Relaxed structures from a DFT study of the ligand transfer O* + BBr3 → O-BBr2* + Br*, which hands Br to a top Al atom (originally bonded to 3 O) on bare α-Al2O3(0001)

They can include metastable forms and reference structures, such as a clean host or a free molecule. Learned potentials proposed many of the starting structures, and made any amorphous part.

A slab (Al56BBr3O84), relaxed in r2SCAN+rVV10 with the first 35 atoms held:
144
Lattice="12.5758 0 0 -6.2879 10.891 0 0 0 22.5" pbc="T T F"
Al 0.001 0 6
Al 8.085 1.556 6
Al 3.594 3.112 6
Al -0.897 4.668 6
Al 7.187 6.224 6
Al 2.696 7.78 6
Al -1.796 9.335 6
O 11.002 0.59 6.137
O 1.299 1.069 6.137
O 3.871 1.453 6.137
O 6.511 2.146 6.137
O 9.383 2.625 6.137
O -0.621 3.009 6.137
O 2.019 3.702 6.137
O 4.892 4.181 6.137
O 7.464 4.565 6.137
O -2.472 5.258 6.137
O 0.401 5.737 6.137
O 2.972 6.121 6.137
O 5.612 6.814 6.137
O -4.091 7.293 6.137
O -1.519 7.677 6.137
O 1.121 8.369 6.137
O 3.994 8.848 6.137
O 6.565 9.233 6.137
O -3.37 9.925 6.137
O -0.498 10.404 6.137
O 2.074 10.789 6.137
Al 5.391 1.038 7.002
Al 0.899 2.594 7.002
Al 8.984 4.149 7.002
Al 4.492 5.705 7.002
Al 0.001 7.261 7.002
Al -4.491 8.817 7.002
Al 3.594 10.373 7.002
Al 2.693 0.516 7.282
Al 10.783 2.077 7.285
Al 6.289 3.632 7.277
Al 1.797 5.188 7.287
Al -2.693 6.744 7.286
Al 5.389 8.301 7.283
Al 0.899 9.851 7.279
O 4.278 0.061 8.278
O 6.795 0.551 8.265
O 9.599 0.93 8.271
O -0.21 1.623 8.29
O 2.303 2.118 8.288
O 5.102 2.488 8.277
O 7.867 3.176 8.286
O 10.39 3.673 8.282
O 0.615 4.048 8.291
O 3.381 4.729 8.288
O 5.891 5.23 8.274
O 8.693 5.59 8.28
O -1.111 6.288 8.28
O 1.4 6.787 8.277
O 4.208 7.159 8.288
O 6.961 7.847 8.278
O -3.091 8.343 8.277
O -0.289 8.713 8.282
O 2.48 9.397 8.281
O 4.991 9.903 8.276
O -4.776 10.277 8.279
Al 7.184 6.232 9.142
Al 0 0.003 9.181
Al 8.099 1.541 9.151
Al 3.596 3.107 9.17
Al -0.898 4.676 9.185
Al 2.69 7.781 9.172
Al -1.802 9.326 9.182
Al 5.375 1.002 9.558
Al 0.904 2.601 9.593
Al 8.997 4.151 9.603
Al 4.481 5.718 9.607
Al -0.001 7.267 9.584
Al -4.491 8.834 9.61
Al 3.605 10.376 9.584
O 6.693 1.982 10.408
O 9.203 2.515 10.45
O 8.315 7.176 10.416
O 6.558 9.475 10.441
O 8.385 0.102 10.479
O 11.172 0.491 10.489
O 1.13 0.994 10.506
O 3.907 1.674 10.492
O -0.604 3.225 10.496
O 2.216 3.606 10.488
O 4.744 4.096 10.473
O 7.416 4.79 10.484
O -2.287 5.154 10.466
O 0.22 5.657 10.49
O 2.965 6.347 10.462
O 5.78 6.663 10.517
O -1.509 7.887 10.483
O 1.289 8.263 10.484
O 3.813 8.758 10.474
O -3.182 9.833 10.47
O -0.681 10.309 10.475
Al 6.324 3.515 11.258
Al 2.702 0.519 11.501
Al 10.781 2.093 11.489
Al 1.812 5.212 11.475
Al -2.697 6.754 11.473
Al 5.388 8.314 11.458
Al 0.892 9.867 11.476
Al 8.114 1.571 11.738
Al 7.228 6.3 11.692
Al 2.703 7.791 11.75
Al 3.619 3.162 11.761
Al -0.914 4.675 11.776
Al -1.817 9.348 11.77
Al -6.265 10.882 11.775
O 7.665 3.153 12.482
O 6.822 7.832 12.459
O 4.114 0.003 12.633
O 6.965 0.491 12.603
O 9.601 1.165 12.644
O -0.389 1.534 12.631
O 2.509 2.038 12.637
O 5.179 2.784 12.586
O -2.061 3.584 12.633
O 0.636 4.264 12.622
O 3.262 4.694 12.613
O 8.691 5.803 12.575
O -1.302 6.206 12.632
O 1.588 6.686 12.642
O 4.215 7.382 12.624
O -2.946 8.245 12.613
O -0.282 8.936 12.623
O 2.294 9.321 12.616
O 5.166 9.794 12.627
Al 5.396 1.098 12.743
Al 0.916 2.601 12.743
Al 0.002 7.275 12.74
O -4.75 10.453 12.655
Al 3.594 10.39 12.751
Al 8.949 4.163 13.007
Al -4.5 8.802 13.065
O 6.162 5.508 13.272
Al 4.358 5.818 13.255
B 6.596 5.704 14.559
Br 7.925 4.311 15.343
Br 7.452 7.545 15.274
Br 4.751 5.597 15.678

A slab (Al56BBr3O84), relaxed in r2SCAN+rVV10 with the first 35 atoms held:
144
Lattice="12.5758 0 0 -6.2879 10.891 0 0 0 22.5" pbc="T T F"
Al 0.001 0 6
Al 8.085 1.556 6
Al 3.594 3.112 6
Al -0.897 4.668 6
Al 7.187 6.224 6
Al 2.696 7.78 6
Al -1.796 9.335 6
O 11.002 0.59 6.137
O 1.299 1.069 6.137
O 3.871 1.453 6.137
O 6.511 2.146 6.137
O 9.383 2.625 6.137
O -0.621 3.009 6.137
O 2.019 3.702 6.137
O 4.892 4.181 6.137
O 7.464 4.565 6.137
O -2.472 5.258 6.137
O 0.401 5.737 6.137
O 2.972 6.121 6.137
O 5.612 6.814 6.137
O -4.091 7.293 6.137
O -1.519 7.677 6.137
O 1.121 8.369 6.137
O 3.994 8.848 6.137
O 6.565 9.233 6.137
O -3.37 9.925 6.137
O -0.498 10.404 6.137
O 2.074 10.789 6.137
Al 5.391 1.038 7.002
Al 0.899 2.594 7.002
Al 8.984 4.149 7.002
Al 4.492 5.705 7.002
Al 0.001 7.261 7.002
Al -4.491 8.817 7.002
Al 3.594 10.373 7.002
Al 2.696 0.516 7.285
Al 10.783 2.075 7.285
Al 6.287 3.631 7.277
Al 1.797 5.188 7.281
Al -2.693 6.743 7.284
Al 5.39 8.298 7.282
Al 0.898 9.851 7.286
O 4.278 0.059 8.281
O 6.792 0.564 8.289
O 9.602 0.94 8.288
O -0.217 1.613 8.289
O 2.29 2.113 8.275
O 5.107 2.482 8.28
O 7.879 3.169 8.276
O 10.383 3.663 8.297
O 0.605 4.042 8.285
O 3.364 4.733 8.261
O 5.892 5.228 8.263
O 8.701 5.602 8.274
O -1.109 6.286 8.278
O 1.398 6.786 8.279
O 4.198 7.163 8.276
O 6.98 7.849 8.269
O -3.084 8.341 8.286
O -0.284 8.711 8.279
O 2.484 9.399 8.287
O 4.997 9.897 8.29
O -4.775 10.269 8.288
Al 8.091 1.558 9.146
Al 7.183 6.228 9.145
Al 3.574 3.111 9.151
Al -0.895 4.674 9.178
Al 2.686 7.777 9.187
Al -1.786 9.332 9.182
Al -6.28 10.887 9.187
Al 5.378 1.028 9.603
Al 0.889 2.589 9.591
Al 9.005 4.155 9.608
Al 4.476 5.736 9.582
Al 0.007 7.255 9.584
Al -4.482 8.815 9.587
Al 3.608 10.357 9.588
O 4.653 4.077 10.378
O 7.478 4.745 10.43
O 5.812 6.715 10.419
O 8.379 0.101 10.461
O 11.163 0.474 10.505
O 1.113 0.974 10.494
O 3.866 1.661 10.458
O 6.726 2.077 10.485
O -0.619 3.206 10.493
O 2.178 3.58 10.484
O -2.271 5.152 10.462
O 0.225 5.643 10.49
O 2.97 6.336 10.462
O 8.318 7.185 10.469
O -1.494 7.876 10.49
O 1.294 8.252 10.485
O 3.82 8.741 10.496
O 6.585 9.433 10.489
O -3.188 9.81 10.492
O -0.677 10.296 10.462
O 9.162 2.55 10.559
Al 6.172 3.683 11.249
Al 2.72 0.517 11.492
Al 10.775 2.086 11.513
Al 1.828 5.182 11.49
Al -2.683 6.727 11.47
Al 5.401 8.251 11.489
Al 0.897 9.837 11.468
Al 8.096 1.495 11.701
Al 3.597 3.101 11.745
Al 7.215 6.194 11.708
Al -0.892 4.66 11.752
Al 2.735 7.744 11.785
Al -1.783 9.35 11.772
Al -6.281 10.876 11.77
O 6.055 5.07 12.41
O 5.177 2.684 12.517
O 6.956 0.466 12.554
O -0.399 1.515 12.643
O 2.493 2 12.639
O -2.025 3.567 12.637
O 0.631 4.242 12.626
O 3.245 4.635 12.601
O 8.716 5.762 12.595
O -1.297 6.175 12.644
O 1.585 6.66 12.636
O 4.252 7.275 12.637
O 6.808 7.704 12.615
O -2.905 8.218 12.623
O -0.264 8.919 12.632
O 2.312 9.295 12.618
O 5.177 9.759 12.637
O -4.753 10.462 12.632
O -2.154 10.883 12.637
O 9.574 1.146 12.65
Al 0.007 7.252 12.73
Al 0.91 2.583 12.755
Al -4.486 8.797 12.754
Al 3.606 10.369 12.763
Al 5.416 1.055 13.011
Al 4.568 5.631 13.05
O 7.68 3.178 13.257
Al 9.144 4.266 13.267
B 7.132 3.265 14.503
Br 5.636 4.738 15.209
Br 6.343 1.56 15.351
Br 8.835 3.96 15.686

A slab (Al56BBr3O84), relaxed in r2SCAN+rVV10 with the first 35 atoms held:
144
Lattice="12.5758 0 0 -6.2879 10.891 0 0 0 22.5" pbc="T T F"
Al 0.001 0 6
Al 8.085 1.556 6
Al 3.594 3.112 6
Al -0.897 4.668 6
Al 7.187 6.224 6
Al 2.696 7.78 6
Al -1.796 9.335 6
O 11.002 0.59 6.137
O 1.299 1.069 6.137
O 3.871 1.453 6.137
O 6.511 2.146 6.137
O 9.383 2.625 6.137
O -0.621 3.009 6.137
O 2.019 3.702 6.137
O 4.892 4.181 6.137
O 7.464 4.565 6.137
O -2.472 5.258 6.137
O 0.401 5.737 6.137
O 2.972 6.121 6.137
O 5.612 6.814 6.137
O -4.091 7.293 6.137
O -1.519 7.677 6.137
O 1.121 8.369 6.137
O 3.994 8.848 6.137
O 6.565 9.233 6.137
O -3.37 9.925 6.137
O -0.498 10.404 6.137
O 2.074 10.789 6.137
Al 5.391 1.038 7.002
Al 0.899 2.594 7.002
Al 8.984 4.149 7.002
Al 4.492 5.705 7.002
Al 0.001 7.261 7.002
Al -4.491 8.817 7.002
Al 3.594 10.373 7.002
Al 2.699 0.52 7.287
Al 10.777 2.073 7.276
Al 6.291 3.631 7.287
Al 1.799 5.188 7.282
Al -2.699 6.747 7.283
Al 5.392 8.295 7.277
Al 0.895 9.854 7.284
O 4.28 0.071 8.291
O 6.792 0.563 8.289
O 9.592 0.929 8.276
O -0.219 1.625 8.293
O 2.301 2.125 8.291
O 5.106 2.493 8.29
O 7.873 3.171 8.288
O 10.387 3.664 8.269
O 0.603 4.033 8.285
O 3.374 4.729 8.283
O 5.89 5.231 8.274
O 8.699 5.601 8.28
O -1.114 6.291 8.282
O 1.397 6.781 8.285
O 4.205 7.159 8.27
O 6.973 7.842 8.276
O -3.091 8.348 8.274
O -0.285 8.72 8.278
O 2.48 9.397 8.275
O 4.997 9.885 8.263
O -4.774 10.267 8.269
Al -0.913 4.67 9.116
Al -6.278 10.872 9.148
Al 8.088 1.547 9.183
Al 3.601 3.119 9.181
Al 7.188 6.23 9.177
Al 2.696 7.782 9.168
Al -1.796 9.341 9.183
Al 5.396 1.05 9.602
Al 0.9 2.582 9.612
Al 8.954 4.153 9.614
Al 4.518 5.71 9.575
Al -0.005 7.283 9.615
Al -4.479 8.818 9.587
Al 3.575 10.344 9.565
O 11.184 0.428 10.408
O 1.118 0.95 10.449
O 7.441 4.794 10.447
O 0.244 5.58 10.446
O 3.002 6.352 10.438
O -1.529 7.918 10.44
O 8.392 0.116 10.493
O 3.867 1.682 10.49
O 6.702 2.054 10.493
O 9.243 2.531 10.467
O -0.657 3.233 10.537
O 2.151 3.614 10.506
O 4.686 4.1 10.491
O -2.303 5.12 10.461
O 5.785 6.712 10.472
O 8.303 7.203 10.468
O 1.309 8.275 10.466
O 3.806 8.752 10.473
O 6.582 9.432 10.472
O -3.198 9.828 10.485
O -0.671 10.328 10.502
Al 10.804 1.947 11.296
Al 1.862 5.268 11.34
Al 2.694 0.526 11.478
Al 6.32 3.657 11.5
Al -2.719 6.756 11.468
Al 5.381 8.289 11.473
Al 0.9 9.868 11.503
Al -0.946 4.733 11.638
Al -6.267 10.87 11.722
Al 8.111 1.636 11.787
Al 3.564 3.117 11.776
Al 7.201 6.216 11.762
Al 2.666 7.806 11.765
Al -1.773 9.327 11.776
O -1.252 6.273 12.424
O -0.42 1.542 12.49
O 6.995 0.492 12.641
O 9.666 1.21 12.593
O 2.421 2.028 12.634
O 5.11 2.715 12.632
O 7.785 3.179 12.595
O 3.121 4.657 12.609
O 6.046 5.133 12.63
O 8.72 5.794 12.591
O 1.52 6.647 12.551
O 4.188 7.355 12.615
O 6.782 7.756 12.614
O -2.92 8.242 12.631
O -0.256 8.892 12.65
O 2.307 9.331 12.643
O 5.156 9.799 12.597
O -4.775 10.489 12.645
O -2.183 10.879 12.625
Al 5.407 1.056 12.797
Al 4.461 5.697 12.794
Al -4.496 8.821 12.799
Al 3.595 10.42 12.777
O 0.317 4.146 12.972
Al -0.012 7.241 13.082
Al 0.864 2.424 13.182
O -1.942 3.946 13.281
Al 8.819 4.295 13.459
B -0.751 4.195 13.94
Br -0.496 5.949 15.202
Br -0.061 2.663 15.397
Br 8.426 4.311 15.711

A slab (Al56BBr3O84), relaxed in r2SCAN+rVV10 with the first 35 atoms held:
144
Lattice="12.5758 0 0 -6.2879 10.891 0 0 0 22.5" pbc="T T F"
Al 0.001 0 6
Al 8.085 1.556 6
Al 3.594 3.112 6
Al -0.897 4.668 6
Al 7.187 6.224 6
Al 2.696 7.78 6
Al -1.796 9.335 6
O 11.002 0.59 6.137
O 1.299 1.069 6.137
O 3.871 1.453 6.137
O 6.511 2.146 6.137
O 9.383 2.625 6.137
O -0.621 3.009 6.137
O 2.019 3.702 6.137
O 4.892 4.181 6.137
O 7.464 4.565 6.137
O -2.472 5.258 6.137
O 0.401 5.737 6.137
O 2.972 6.121 6.137
O 5.612 6.814 6.137
O -4.091 7.293 6.137
O -1.519 7.677 6.137
O 1.121 8.369 6.137
O 3.994 8.848 6.137
O 6.565 9.233 6.137
O -3.37 9.925 6.137
O -0.498 10.404 6.137
O 2.074 10.789 6.137
Al 5.391 1.038 7.002
Al 0.899 2.594 7.002
Al 8.984 4.149 7.002
Al 4.492 5.705 7.002
Al 0.001 7.261 7.002
Al -4.491 8.817 7.002
Al 3.594 10.373 7.002
Al 2.699 0.52 7.287
Al 10.777 2.073 7.276
Al 6.291 3.631 7.287
Al 1.799 5.188 7.282
Al -2.699 6.747 7.283
Al 5.392 8.295 7.277
Al 0.895 9.854 7.284
O 4.28 0.071 8.291
O 6.792 0.563 8.289
O 9.591 0.929 8.276
O -0.219 1.625 8.293
O 2.301 2.125 8.291
O 5.107 2.493 8.29
O 7.873 3.171 8.288
O 10.386 3.664 8.269
O 0.604 4.033 8.285
O 3.374 4.729 8.283
O 5.89 5.231 8.274
O 8.699 5.601 8.28
O -1.114 6.291 8.282
O 1.397 6.782 8.286
O 4.205 7.159 8.271
O 6.973 7.842 8.276
O -3.091 8.348 8.274
O -0.285 8.72 8.279
O 2.48 9.397 8.275
O 4.996 9.885 8.263
O -4.774 10.267 8.269
Al -0.913 4.67 9.116
Al -6.278 10.872 9.147
Al 8.088 1.548 9.184
Al 3.601 3.119 9.181
Al 7.188 6.23 9.177
Al 2.696 7.783 9.168
Al -1.796 9.341 9.183
Al 5.396 1.05 9.602
Al 0.9 2.582 9.612
Al 8.954 4.154 9.614
Al 4.518 5.711 9.575
Al -0.005 7.283 9.615
Al -4.479 8.818 9.587
Al 3.574 10.344 9.565
O 11.184 0.428 10.407
O 1.119 0.949 10.448
O 7.441 4.794 10.448
O 0.244 5.58 10.447
O 3.003 6.352 10.438
O -1.529 7.918 10.441
O 8.392 0.117 10.494
O 3.867 1.682 10.489
O 6.702 2.055 10.494
O 9.243 2.531 10.467
O -0.657 3.233 10.535
O 2.151 3.614 10.505
O 4.686 4.101 10.491
O -2.302 5.121 10.461
O 5.785 6.712 10.473
O 8.303 7.203 10.468
O 1.309 8.275 10.467
O 3.806 8.752 10.474
O 6.582 9.431 10.471
O -3.198 9.827 10.485
O -0.67 10.328 10.503
Al 10.804 1.948 11.294
Al 1.862 5.269 11.34
Al 2.694 0.526 11.478
Al 6.319 3.657 11.5
Al -2.719 6.756 11.468
Al 5.381 8.289 11.473
Al 0.901 9.869 11.504
Al -0.945 4.733 11.637
Al -6.267 10.87 11.721
Al 8.112 1.637 11.788
Al 3.563 3.117 11.775
Al 7.201 6.215 11.762
Al 2.667 7.808 11.766
Al -1.772 9.326 11.777
O -1.252 6.272 12.425
O -0.42 1.541 12.486
O 6.995 0.492 12.642
O 9.667 1.211 12.593
O 2.42 2.028 12.634
O 5.108 2.714 12.629
O 7.784 3.18 12.598
O 3.12 4.657 12.609
O 6.045 5.132 12.63
O 8.72 5.794 12.591
O 1.521 6.648 12.551
O 4.188 7.355 12.615
O 6.783 7.755 12.615
O -2.92 8.241 12.631
O 2.309 9.333 12.644
O 5.157 9.8 12.598
O -4.775 10.489 12.645
O -2.183 10.878 12.625
O -0.255 8.891 12.651
Al 5.407 1.056 12.796
Al 4.461 5.697 12.792
Al -4.495 8.821 12.799
Al 3.597 10.423 12.78
O 0.317 4.143 12.973
Al -0.011 7.24 13.083
Al 0.863 2.421 13.182
O -1.943 3.945 13.277
Al 8.819 4.296 13.459
B -0.753 4.191 13.939
Br -0.491 5.941 15.202
Br -0.079 2.646 15.391
Br 8.445 4.319 15.714

A slab (Al56BBr3O84), relaxed in r2SCAN+rVV10 with the first 35 atoms held:
144
Lattice="12.5758 0 0 -6.2879 10.891 0 0 0 22.5" pbc="T T F"
Al 0.001 0 6
Al 8.085 1.556 6
Al 3.594 3.112 6
Al -0.897 4.668 6
Al 7.187 6.224 6
Al 2.696 7.78 6
Al -1.796 9.335 6
O 11.002 0.59 6.137
O 1.299 1.069 6.137
O 3.871 1.453 6.137
O 6.511 2.146 6.137
O 9.383 2.625 6.137
O -0.621 3.009 6.137
O 2.019 3.702 6.137
O 4.892 4.181 6.137
O 7.464 4.565 6.137
O -2.472 5.258 6.137
O 0.401 5.737 6.137
O 2.972 6.121 6.137
O 5.612 6.814 6.137
O -4.091 7.293 6.137
O -1.519 7.677 6.137
O 1.121 8.369 6.137
O 3.994 8.848 6.137
O 6.565 9.233 6.137
O -3.37 9.925 6.137
O -0.498 10.404 6.137
O 2.074 10.789 6.137
Al 5.391 1.038 7.002
Al 0.899 2.594 7.002
Al 8.984 4.149 7.002
Al 4.492 5.705 7.002
Al 0.001 7.261 7.002
Al -4.491 8.817 7.002
Al 3.594 10.373 7.002
Al 2.695 0.516 7.286
Al 10.785 2.077 7.285
Al 6.287 3.633 7.274
Al 1.795 5.189 7.282
Al -2.693 6.742 7.286
Al 5.392 8.298 7.282
Al 0.899 9.848 7.284
O 4.279 0.06 8.286
O 6.791 0.564 8.285
O 9.606 0.936 8.282
O -0.216 1.613 8.291
O 2.292 2.11 8.279
O 5.106 2.484 8.286
O 7.876 3.169 8.269
O 10.383 3.661 8.295
O 0.606 4.04 8.287
O 3.363 4.734 8.262
O 5.89 5.228 8.266
O 8.7 5.601 8.272
O -1.107 6.287 8.275
O 1.399 6.786 8.278
O 4.197 7.163 8.277
O 6.976 7.848 8.271
O -3.086 8.342 8.284
O -0.283 8.713 8.279
O 2.487 9.397 8.282
O 5 9.897 8.29
O -4.775 10.27 8.289
Al 8.097 1.56 9.116
Al 3.567 3.113 9.153
Al -0.894 4.676 9.183
Al 7.186 6.231 9.15
Al 2.682 7.779 9.185
Al -1.787 9.326 9.182
Al -6.279 10.889 9.192
Al 5.377 1.022 9.6
Al 0.883 2.591 9.601
Al 9.014 4.154 9.616
Al 4.472 5.743 9.575
Al 0.004 7.25 9.592
Al -4.481 8.815 9.592
Al 3.621 10.352 9.587
O 8.372 0.074 10.435
O 4.646 4.084 10.382
O 7.475 4.743 10.418
O -2.266 5.155 10.449
O 5.808 6.7 10.435
O 11.164 0.475 10.511
O 1.116 0.975 10.501
O 3.882 1.669 10.479
O 6.731 2.074 10.481
O 9.159 2.53 10.537
O -0.626 3.205 10.501
O 2.184 3.578 10.489
O 0.227 5.636 10.485
O 2.97 6.333 10.467
O 8.314 7.182 10.464
O -1.499 7.881 10.484
O 1.298 8.25 10.482
O 3.823 8.737 10.492
O 6.584 9.433 10.49
O -3.186 9.815 10.489
O -0.67 10.297 10.468
Al 6.176 3.694 11.195
Al 2.718 0.514 11.497
Al 10.762 2.113 11.547
Al 1.814 5.18 11.489
Al -2.687 6.717 11.473
Al 5.41 8.254 11.484
Al 0.893 9.821 11.47
Al 8.127 1.432 11.633
Al 7.241 6.178 11.728
Al 3.608 3.101 11.754
Al -0.914 4.651 11.764
Al 2.73 7.747 11.778
Al -1.786 9.342 11.77
Al -6.284 10.885 11.773
O 6.08 5.038 12.438
O 5.237 2.705 12.538
O 6.977 0.486 12.566
O 9.565 1.141 12.641
O 10.494 3.589 12.64
O 0.628 4.242 12.625
O 3.256 4.632 12.612
O 8.732 5.744 12.578
O -1.294 6.181 12.631
O 1.585 6.663 12.639
O 4.252 7.289 12.634
O 6.808 7.697 12.619
O -2.908 8.221 12.621
O -0.263 8.915 12.637
O 2.315 9.299 12.615
O 5.18 9.76 12.643
O -4.754 10.459 12.634
O -2.148 10.884 12.63
O -0.4 1.522 12.654
O 2.502 2.005 12.652
Al 0.913 2.586 12.791
Al 0.006 7.248 12.794
Al -4.488 8.792 12.785
Al 3.612 10.368 12.79
Al 5.424 1.048 13.01
Al 4.576 5.648 12.997
Al 9.297 4.444 13.568
O 7.795 3.388 13.859
B 6.709 3.375 14.541
Br 5.652 4.9 15.341
Br 5.997 1.644 15.389
Br -2.674 4.978 15.721
